Relaxed structures: InAs0.9375P0.0625/InP on InP(001)

Each layer is strained to the substrate's lattice, and an alloy is one quasirandom cell.

A superlattice of the two layers (As23In48P25), relaxed in r2SCAN:
96
Lattice="8.3226 0 0 0 8.3226 0 0 0 36.4932" pbc="T T T"
In 0 0.002 0.757
In 0 4.159 0.757
In 4.161 4.164 0.754
In 4.161 8.32 0.754
As 2.081 0.002 2.33
As 6.242 0.002 2.33
As 2.081 4.159 2.33
As 6.242 4.159 2.33
In 2.077 2.081 3.907
In 6.246 2.081 3.907
In 2.08 6.242 3.898
In 6.243 6.242 3.898
As 0 2.081 5.493
As 4.161 2.081 5.476
As 0 6.242 5.473
As 4.161 6.242 5.47
In 4.161 4.163 7.046
In 4.161 8.321 7.046
In 0 4.172 7.061
In 0 8.312 7.061
As 2.088 4.174 8.628
As 6.235 4.174 8.628
As 2.088 8.31 8.628
As 6.235 8.31 8.628
In 2.082 2.081 10.181
In 6.24 2.081 10.181
In 2.123 6.242 10.224
In 6.199 6.242 10.224
As 0 2.081 11.752
As 4.161 2.081 11.754
As 0 6.242 11.75
P 4.161 6.242 11.752
In 0 4.163 13.323
In 4.161 4.204 13.279
In 0 8.321 13.323
In 4.161 8.28 13.279
As 2.093 4.169 14.875
As 6.229 4.169 14.875
As 2.093 8.315 14.875
As 6.229 8.315 14.875
In 2.092 2.081 16.442
In 6.23 2.081 16.442
In 2.081 6.242 16.458
In 6.241 6.242 16.458
As 0 2.081 18.004
As 4.161 2.081 18.027
As 0 6.242 18.026
As 4.161 6.242 18.029
In 0 0.006 19.591
In 4.161 0 19.6
In 0 4.155 19.591
In 4.161 4.161 19.6
P 2.078 0.002 21.068
P 6.244 0.002 21.068
P 2.078 4.16 21.068
P 6.244 4.16 21.068
In 2.08 2.081 22.542
In 6.243 2.081 22.542
In 2.079 6.242 22.538
In 6.244 6.242 22.538
P 0 2.081 24.012
P 4.161 2.081 24.01
P 0 6.242 24.011
P 4.161 6.242 24.007
In 0 0 25.481
In 4.161 -0.001 25.479
In 0 4.162 25.481
In 4.161 4.162 25.479
P 2.081 0 26.95
P 6.242 0 26.95
P 2.081 4.162 26.95
P 6.242 4.162 26.95
In 2.081 2.081 28.421
In 6.242 2.081 28.421
In 2.081 6.242 28.421
In 6.242 6.242 28.421
P 0 2.081 29.89
P 4.161 2.081 29.892
P 0 6.242 29.892
P 4.161 6.242 29.892
In 0 0.001 31.361
In 4.161 0 31.362
In 0 4.161 31.361
In 4.161 4.162 31.362
P 2.08 0.001 32.833
P 6.242 0.001 32.833
P 2.08 4.16 32.833
P 6.242 4.16 32.833
In 2.081 2.081 34.305
In 6.241 2.081 34.305
In 2.076 6.242 34.301
In 6.247 6.242 34.301
P 0 2.081 35.776
P 4.161 2.081 35.778
P 0 6.242 35.779
P 4.161 6.242 35.772
